Relaxed surfaces of Cu4V4CoNi3 (P4mm)

Miller indices refer to the conventional cell with roughly a = 2.5 Å, c = 43.5 Å. A slab's termination, or an adsorbate's site, needn't be the most stable one. Unless it was free, the lattice is the bulk crystal's, which may come from another functional.

A (001) slab (4 Co, 16 Cu, 12 Ni and 16 V atoms), relaxed in RPBE with the first 40 atoms held:
48
Lattice="3.6301 0 0 0 3.6301 0 0 0 57.218" pbc="T T F"
Co 1.815 0 11.054
Co 0 1.815 11.054
V 0 0 12.833
V 1.815 1.815 12.833
Ni 1.815 0 14.721
Ni 0 1.815 14.721
V 0 0 16.61
V 1.815 1.815 16.61
Co 1.815 0 18.383
Co 0 1.815 18.383
V 0 0 20.159
V 1.815 1.815 20.159
Ni 1.815 0 22.054
Ni 0 1.815 22.054
V 0 0 23.916
V 1.815 1.815 23.916
Ni 1.815 0 25.787
Ni 0 1.815 25.787
V 0 0 27.656
V 1.815 1.815 27.656
Ni 1.815 0 29.524
Ni 0 1.815 29.524
V 0 0 31.393
V 1.815 1.815 31.393
Ni 1.815 0 33.266
Ni 0 1.815 33.266
V 0 0 35.128
V 1.815 1.815 35.128
Ni 1.815 0 36.938
Ni 0 1.815 36.938
Cu 0 0 38.765
Cu 1.815 1.815 38.765
Cu 1.815 0 40.618
Cu 0 1.815 40.618
Cu 0 0 42.484
Cu 1.815 1.815 42.484
Cu 1.815 0 44.35
Cu 0 1.815 44.35
Cu 0 0 46.215
Cu 1.815 1.815 46.215
Cu 1.815 0 7.353
Cu 0 1.815 7.353
V 0 0 9.298
V 1.815 1.815 9.298
Cu 1.815 0 48.087
Cu 0 1.815 48.087
Cu 0 0 49.898
Cu 1.815 1.815 49.898

A (001) slab with H added as an adsorbate (8 Co, 32 Cu, 1 H, 24 Ni and 32 V atoms), relaxed in RPBE with the first 88 atoms held:
97
Lattice="3.6301 3.6301 0 -3.6301 3.6301 0 0 0 57.218" pbc="T T F"
Cu 0 0 6.07
Cu -1.815 1.815 6.07
Cu 1.815 1.815 6.07
Cu 0 3.63 6.07
Cu 0 1.815 7.881
Cu -1.815 3.63 7.881
Cu 1.815 3.63 7.881
Cu 0 5.445 7.881
Cu 0 0 9.753
Cu -1.815 1.815 9.753
Cu 1.815 1.815 9.753
Cu 0 3.63 9.753
Cu 0 1.815 11.618
Cu -1.815 3.63 11.618
Cu 1.815 3.63 11.618
Cu 0 5.445 11.618
Cu 0 0 13.484
Cu -1.815 1.815 13.484
Cu 1.815 1.815 13.484
Cu 0 3.63 13.484
Cu 0 1.815 15.35
Cu -1.815 3.63 15.35
Cu 1.815 3.63 15.35
Cu 0 5.445 15.35
Cu 0 0 17.203
Cu -1.815 1.815 17.203
Cu 1.815 1.815 17.203
Cu 0 3.63 17.203
Ni 0 1.815 19.03
Ni -1.815 3.63 19.03
Ni 1.815 3.63 19.03
Ni 0 5.445 19.03
V 0 0 20.84
V -1.815 1.815 20.84
V 1.815 1.815 20.84
V 0 3.63 20.84
Ni 0 1.815 22.702
Ni -1.815 3.63 22.702
Ni 1.815 3.63 22.702
Ni 0 5.445 22.702
V 0 0 24.575
V -1.815 1.815 24.575
V 1.815 1.815 24.575
V 0 3.63 24.575
Ni 0 1.815 26.444
Ni -1.815 3.63 26.444
Ni 1.815 3.63 26.444
Ni 0 5.445 26.444
V 0 0 28.312
V -1.815 1.815 28.312
V 1.815 1.815 28.312
V 0 3.63 28.312
Ni 0 1.815 30.181
Ni -1.815 3.63 30.181
Ni 1.815 3.63 30.181
Ni 0 5.445 30.181
V 0 0 32.052
V -1.815 1.815 32.052
V 1.815 1.815 32.052
V 0 3.63 32.052
Ni 0 1.815 33.914
Ni -1.815 3.63 33.914
Ni 1.815 3.63 33.914
Ni 0 5.445 33.914
V 0 0 35.809
V -1.815 1.815 35.809
V 1.815 1.815 35.809
V 0 3.63 35.809
Co 0 1.815 37.585
Co -1.815 3.63 37.585
Co 1.815 3.63 37.585
Co 0 5.445 37.585
V 0 0 39.358
V -1.815 1.815 39.358
V 1.815 1.815 39.358
V 0 3.63 39.358
Ni 0 1.815 41.247
Ni -1.815 3.63 41.247
Ni 1.815 3.63 41.247
Ni 0 5.445 41.247
V 0 0 43.135
V -1.815 1.815 43.135
V 1.815 1.815 43.135
V 0 3.63 43.135
Co 0 1.815 44.914
Co -1.815 3.63 44.914
Co 1.815 3.63 44.914
Co 0 5.445 44.914
V 0.001 0.001 46.64
V 1.814 1.814 46.64
V -1.794 1.836 46.718
V -0.021 3.609 46.718
Cu 1.812 3.633 48.625
Cu 0.003 5.442 48.625
Cu 0.035 1.78 48.706
Cu -1.85 3.665 48.706
H 0.908 0.908 49.871

A (001) slab with H added as an adsorbate (8 Co, 32 Cu, 1 H, 24 Ni and 32 V atoms), relaxed in RPBE with the first 88 atoms held:
97
Lattice="3.6301 3.6301 0 -3.6301 3.6301 0 0 0 57.218" pbc="T T F"
Cu 0 0 6.07
Cu -1.815 1.815 6.07
Cu 1.815 1.815 6.07
Cu 0 3.63 6.07
Cu 0 1.815 7.881
Cu -1.815 3.63 7.881
Cu 1.815 3.63 7.881
Cu 0 5.445 7.881
Cu 0 0 9.753
Cu -1.815 1.815 9.753
Cu 1.815 1.815 9.753
Cu 0 3.63 9.753
Cu 0 1.815 11.618
Cu -1.815 3.63 11.618
Cu 1.815 3.63 11.618
Cu 0 5.445 11.618
Cu 0 0 13.484
Cu -1.815 1.815 13.484
Cu 1.815 1.815 13.484
Cu 0 3.63 13.484
Cu 0 1.815 15.35
Cu -1.815 3.63 15.35
Cu 1.815 3.63 15.35
Cu 0 5.445 15.35
Cu 0 0 17.203
Cu -1.815 1.815 17.203
Cu 1.815 1.815 17.203
Cu 0 3.63 17.203
Ni 0 1.815 19.03
Ni -1.815 3.63 19.03
Ni 1.815 3.63 19.03
Ni 0 5.445 19.03
V 0 0 20.84
V -1.815 1.815 20.84
V 1.815 1.815 20.84
V 0 3.63 20.84
Ni 0 1.815 22.702
Ni -1.815 3.63 22.702
Ni 1.815 3.63 22.702
Ni 0 5.445 22.702
V 0 0 24.575
V -1.815 1.815 24.575
V 1.815 1.815 24.575
V 0 3.63 24.575
Ni 0 1.815 26.444
Ni -1.815 3.63 26.444
Ni 1.815 3.63 26.444
Ni 0 5.445 26.444
V 0 0 28.312
V -1.815 1.815 28.312
V 1.815 1.815 28.312
V 0 3.63 28.312
Ni 0 1.815 30.181
Ni -1.815 3.63 30.181
Ni 1.815 3.63 30.181
Ni 0 5.445 30.181
V 0 0 32.052
V -1.815 1.815 32.052
V 1.815 1.815 32.052
V 0 3.63 32.052
Ni 0 1.815 33.914
Ni -1.815 3.63 33.914
Ni 1.815 3.63 33.914
Ni 0 5.445 33.914
V 0 0 35.809
V -1.815 1.815 35.809
V 1.815 1.815 35.809
V 0 3.63 35.809
Co 0 1.815 37.585
Co -1.815 3.63 37.585
Co 1.815 3.63 37.585
Co 0 5.445 37.585
V 0 0 39.358
V -1.815 1.815 39.358
V 1.815 1.815 39.358
V 0 3.63 39.358
Ni 0 1.815 41.247
Ni -1.815 3.63 41.247
Ni 1.815 3.63 41.247
Ni 0 5.445 41.247
V 0 0 43.135
V -1.815 1.815 43.135
V 1.815 1.815 43.135
V 0 3.63 43.135
Co 0 1.815 44.914
Co -1.815 3.63 44.914
Co 1.815 3.63 44.914
Co 0 5.445 44.914
V -1.815 1.815 46.568
V 1.815 1.815 46.568
V 0 0 46.823
V 0 3.63 46.776
Cu 0 1.846 48.658
Cu -1.784 3.63 48.658
Cu 1.784 3.63 48.658
Cu 0 5.414 48.658
H 0 0 48.996

A (001) slab with H added as an adsorbate (8 Co, 32 Cu, 1 H, 24 Ni and 32 V atoms), relaxed in RPBE with the first 88 atoms held:
97
Lattice="3.6301 3.6301 0 -3.6301 3.6301 0 0 0 57.218" pbc="T T F"
Cu 0 1.815 6.103
Cu -1.815 3.63 6.103
Cu 1.815 3.63 6.103
Cu 0 5.445 6.103
V 0 0 8.048
V -1.815 1.815 8.048
V 1.815 1.815 8.048
V 0 3.63 8.048
Co 0 1.815 9.804
Co -1.815 3.63 9.804
Co 1.815 3.63 9.804
Co 0 5.445 9.804
V 0 0 11.583
V -1.815 1.815 11.583
V 1.815 1.815 11.583
V 0 3.63 11.583
Ni 0 1.815 13.471
Ni -1.815 3.63 13.471
Ni 1.815 3.63 13.471
Ni 0 5.445 13.471
V 0 0 15.36
V -1.815 1.815 15.36
V 1.815 1.815 15.36
V 0 3.63 15.36
Co 0 1.815 17.133
Co -1.815 3.63 17.133
Co 1.815 3.63 17.133
Co 0 5.445 17.133
V 0 0 18.909
V -1.815 1.815 18.909
V 1.815 1.815 18.909
V 0 3.63 18.909
Ni 0 1.815 20.804
Ni -1.815 3.63 20.804
Ni 1.815 3.63 20.804
Ni 0 5.445 20.804
V 0 0 22.666
V -1.815 1.815 22.666
V 1.815 1.815 22.666
V 0 3.63 22.666
Ni 0 1.815 24.537
Ni -1.815 3.63 24.537
Ni 1.815 3.63 24.537
Ni 0 5.445 24.537
V 0 0 26.406
V -1.815 1.815 26.406
V 1.815 1.815 26.406
V 0 3.63 26.406
Ni 0 1.815 28.274
Ni -1.815 3.63 28.274
Ni 1.815 3.63 28.274
Ni 0 5.445 28.274
V 0 0 30.143
V -1.815 1.815 30.143
V 1.815 1.815 30.143
V 0 3.63 30.143
Ni 0 1.815 32.016
Ni -1.815 3.63 32.016
Ni 1.815 3.63 32.016
Ni 0 5.445 32.016
V 0 0 33.878
V -1.815 1.815 33.878
V 1.815 1.815 33.878
V 0 3.63 33.878
Ni 0 1.815 35.688
Ni -1.815 3.63 35.688
Ni 1.815 3.63 35.688
Ni 0 5.445 35.688
Cu 0 0 37.515
Cu -1.815 1.815 37.515
Cu 1.815 1.815 37.515
Cu 0 3.63 37.515
Cu 0 1.815 39.368
Cu -1.815 3.63 39.368
Cu 1.815 3.63 39.368
Cu 0 5.445 39.368
Cu 0 0 41.234
Cu -1.815 1.815 41.234
Cu 1.815 1.815 41.234
Cu 0 3.63 41.234
Cu 0 1.815 43.1
Cu -1.815 3.63 43.1
Cu 1.815 3.63 43.1
Cu 0 5.445 43.1
Cu 0 0 44.965
Cu -1.815 1.815 44.965
Cu 1.815 1.815 44.965
Cu 0 3.63 44.965
Cu 0 1.815 46.767
Cu -1.815 3.63 46.823
Cu 1.815 3.63 46.823
Cu 0 5.445 46.905
Cu 0 0.02 48.676
Cu -1.795 1.815 48.676
Cu 1.795 1.815 48.676
Cu 0 3.611 48.676
H 0 1.815 49.267

A (001) slab with H added as an adsorbate (8 Co, 32 Cu, 1 H, 24 Ni and 32 V atoms), relaxed in RPBE with the first 88 atoms held:
97
Lattice="3.6301 3.6301 0 -3.6301 3.6301 0 0 0 57.218" pbc="T T F"
Cu 0 1.815 6.103
Cu -1.815 3.63 6.103
Cu 1.815 3.63 6.103
Cu 0 5.445 6.103
V 0 0 8.048
V -1.815 1.815 8.048
V 1.815 1.815 8.048
V 0 3.63 8.048
Co 0 1.815 9.804
Co -1.815 3.63 9.804
Co 1.815 3.63 9.804
Co 0 5.445 9.804
V 0 0 11.583
V -1.815 1.815 11.583
V 1.815 1.815 11.583
V 0 3.63 11.583
Ni 0 1.815 13.471
Ni -1.815 3.63 13.471
Ni 1.815 3.63 13.471
Ni 0 5.445 13.471
V 0 0 15.36
V -1.815 1.815 15.36
V 1.815 1.815 15.36
V 0 3.63 15.36
Co 0 1.815 17.133
Co -1.815 3.63 17.133
Co 1.815 3.63 17.133
Co 0 5.445 17.133
V 0 0 18.909
V -1.815 1.815 18.909
V 1.815 1.815 18.909
V 0 3.63 18.909
Ni 0 1.815 20.804
Ni -1.815 3.63 20.804
Ni 1.815 3.63 20.804
Ni 0 5.445 20.804
V 0 0 22.666
V -1.815 1.815 22.666
V 1.815 1.815 22.666
V 0 3.63 22.666
Ni 0 1.815 24.537
Ni -1.815 3.63 24.537
Ni 1.815 3.63 24.537
Ni 0 5.445 24.537
V 0 0 26.406
V -1.815 1.815 26.406
V 1.815 1.815 26.406
V 0 3.63 26.406
Ni 0 1.815 28.274
Ni -1.815 3.63 28.274
Ni 1.815 3.63 28.274
Ni 0 5.445 28.274
V 0 0 30.143
V -1.815 1.815 30.143
V 1.815 1.815 30.143
V 0 3.63 30.143
Ni 0 1.815 32.016
Ni -1.815 3.63 32.016
Ni 1.815 3.63 32.016
Ni 0 5.445 32.016
V 0 0 33.878
V -1.815 1.815 33.878
V 1.815 1.815 33.878
V 0 3.63 33.878
Ni 0 1.815 35.688
Ni -1.815 3.63 35.688
Ni 1.815 3.63 35.688
Ni 0 5.445 35.688
Cu 0 0 37.515
Cu -1.815 1.815 37.515
Cu 1.815 1.815 37.515
Cu 0 3.63 37.515
Cu 0 1.815 39.368
Cu -1.815 3.63 39.368
Cu 1.815 3.63 39.368
Cu 0 5.445 39.368
Cu 0 0 41.234
Cu -1.815 1.815 41.234
Cu 1.815 1.815 41.234
Cu 0 3.63 41.234
Cu 0 1.815 43.1
Cu -1.815 3.63 43.1
Cu 1.815 3.63 43.1
Cu 0 5.445 43.1
Cu 0 0 44.965
Cu -1.815 1.815 44.965
Cu 1.815 1.815 44.965
Cu 0 3.63 44.965
Cu 0 1.81 46.835
Cu -1.82 3.63 46.835
Cu 1.82 3.63 46.835
Cu 0 5.451 46.835
Cu 0 3.63 48.616
Cu 0 0 48.699
Cu -1.815 1.815 48.685
Cu 1.815 1.815 48.685
H 0 0 50.222

A (001) slab with S added as an adsorbate (8 Co, 32 Cu, 24 Ni, 1 S and 32 V atoms), relaxed in RPBE with the first 88 atoms held:
97
Lattice="3.6301 3.6301 0 -3.6301 3.6301 0 0 0 57.218" pbc="T T F"
Cu 0 0 6.07
Cu -1.815 1.815 6.07
Cu 1.815 1.815 6.07
Cu 0 3.63 6.07
Cu 0 1.815 7.881
Cu -1.815 3.63 7.881
Cu 1.815 3.63 7.881
Cu 0 5.445 7.881
Cu 0 0 9.753
Cu -1.815 1.815 9.753
Cu 1.815 1.815 9.753
Cu 0 3.63 9.753
Cu 0 1.815 11.618
Cu -1.815 3.63 11.618
Cu 1.815 3.63 11.618
Cu 0 5.445 11.618
Cu 0 0 13.484
Cu -1.815 1.815 13.484
Cu 1.815 1.815 13.484
Cu 0 3.63 13.484
Cu 0 1.815 15.35
Cu -1.815 3.63 15.35
Cu 1.815 3.63 15.35
Cu 0 5.445 15.35
Cu 0 0 17.203
Cu -1.815 1.815 17.203
Cu 1.815 1.815 17.203
Cu 0 3.63 17.203
Ni 0 1.815 19.03
Ni -1.815 3.63 19.03
Ni 1.815 3.63 19.03
Ni 0 5.445 19.03
V 0 0 20.84
V -1.815 1.815 20.84
V 1.815 1.815 20.84
V 0 3.63 20.84
Ni 0 1.815 22.702
Ni -1.815 3.63 22.702
Ni 1.815 3.63 22.702
Ni 0 5.445 22.702
V 0 0 24.575
V -1.815 1.815 24.575
V 1.815 1.815 24.575
V 0 3.63 24.575
Ni 0 1.815 26.444
Ni -1.815 3.63 26.444
Ni 1.815 3.63 26.444
Ni 0 5.445 26.444
V 0 0 28.312
V -1.815 1.815 28.312
V 1.815 1.815 28.312
V 0 3.63 28.312
Ni 0 1.815 30.181
Ni -1.815 3.63 30.181
Ni 1.815 3.63 30.181
Ni 0 5.445 30.181
V 0 0 32.052
V -1.815 1.815 32.052
V 1.815 1.815 32.052
V 0 3.63 32.052
Ni 0 1.815 33.914
Ni -1.815 3.63 33.914
Ni 1.815 3.63 33.914
Ni 0 5.445 33.914
V 0 0 35.809
V -1.815 1.815 35.809
V 1.815 1.815 35.809
V 0 3.63 35.809
Co 0 1.815 37.585
Co -1.815 3.63 37.585
Co 1.815 3.63 37.585
Co 0 5.445 37.585
V 0 0 39.358
V -1.815 1.815 39.358
V 1.815 1.815 39.358
V 0 3.63 39.358
Ni 0 1.815 41.247
Ni -1.815 3.63 41.247
Ni 1.815 3.63 41.247
Ni 0 5.445 41.247
V 0 0 43.135
V -1.815 1.815 43.135
V 1.815 1.815 43.135
V 0 3.63 43.135
Co 0 1.815 44.914
Co -1.815 3.63 44.914
Co 1.815 3.63 44.914
Co 0 5.445 44.914
V 0 0 46.619
V -1.815 1.815 46.679
V 1.815 1.815 46.679
V 0 3.63 46.729
Cu 0 1.806 48.675
Cu -1.824 3.63 48.675
Cu 1.824 3.63 48.675
Cu 0 5.454 48.675
S 0 0 50.148

A (001) slab with S added as an adsorbate (8 Co, 32 Cu, 24 Ni, 1 S and 32 V atoms), relaxed in RPBE with the first 88 atoms held:
97
Lattice="3.6301 3.6301 0 -3.6301 3.6301 0 0 0 57.218" pbc="T T F"
Cu 0 1.815 6.103
Cu -1.815 3.63 6.103
Cu 1.815 3.63 6.103
Cu 0 5.445 6.103
V 0 0 8.048
V -1.815 1.815 8.048
V 1.815 1.815 8.048
V 0 3.63 8.048
Co 0 1.815 9.804
Co -1.815 3.63 9.804
Co 1.815 3.63 9.804
Co 0 5.445 9.804
V 0 0 11.583
V -1.815 1.815 11.583
V 1.815 1.815 11.583
V 0 3.63 11.583
Ni 0 1.815 13.471
Ni -1.815 3.63 13.471
Ni 1.815 3.63 13.471
Ni 0 5.445 13.471
V 0 0 15.36
V -1.815 1.815 15.36
V 1.815 1.815 15.36
V 0 3.63 15.36
Co 0 1.815 17.133
Co -1.815 3.63 17.133
Co 1.815 3.63 17.133
Co 0 5.445 17.133
V 0 0 18.909
V -1.815 1.815 18.909
V 1.815 1.815 18.909
V 0 3.63 18.909
Ni 0 1.815 20.804
Ni -1.815 3.63 20.804
Ni 1.815 3.63 20.804
Ni 0 5.445 20.804
V 0 0 22.666
V -1.815 1.815 22.666
V 1.815 1.815 22.666
V 0 3.63 22.666
Ni 0 1.815 24.537
Ni -1.815 3.63 24.537
Ni 1.815 3.63 24.537
Ni 0 5.445 24.537
V 0 0 26.406
V -1.815 1.815 26.406
V 1.815 1.815 26.406
V 0 3.63 26.406
Ni 0 1.815 28.274
Ni -1.815 3.63 28.274
Ni 1.815 3.63 28.274
Ni 0 5.445 28.274
V 0 0 30.143
V -1.815 1.815 30.143
V 1.815 1.815 30.143
V 0 3.63 30.143
Ni 0 1.815 32.016
Ni -1.815 3.63 32.016
Ni 1.815 3.63 32.016
Ni 0 5.445 32.016
V 0 0 33.878
V -1.815 1.815 33.878
V 1.815 1.815 33.878
V 0 3.63 33.878
Ni 0 1.815 35.688
Ni -1.815 3.63 35.688
Ni 1.815 3.63 35.688
Ni 0 5.445 35.688
Cu 0 0 37.515
Cu -1.815 1.815 37.515
Cu 1.815 1.815 37.515
Cu 0 3.63 37.515
Cu 0 1.815 39.368
Cu -1.815 3.63 39.368
Cu 1.815 3.63 39.368
Cu 0 5.445 39.368
Cu 0 0 41.234
Cu -1.815 1.815 41.234
Cu 1.815 1.815 41.234
Cu 0 3.63 41.234
Cu 0 1.815 43.1
Cu -1.815 3.63 43.1
Cu 1.815 3.63 43.1
Cu 0 5.445 43.1
Cu 0 0 44.965
Cu -1.815 1.815 44.965
Cu 1.815 1.815 44.965
Cu 0 3.63 44.965
Cu 0 1.815 46.82
Cu 1.815 3.63 46.777
Cu 0 5.445 46.82
Cu -1.815 3.63 46.9
Cu -1.815 1.835 48.691
Cu -3.611 3.63 48.691
Cu -0.02 3.63 48.691
Cu -1.815 5.426 48.691
S 1.815 3.63 50.068
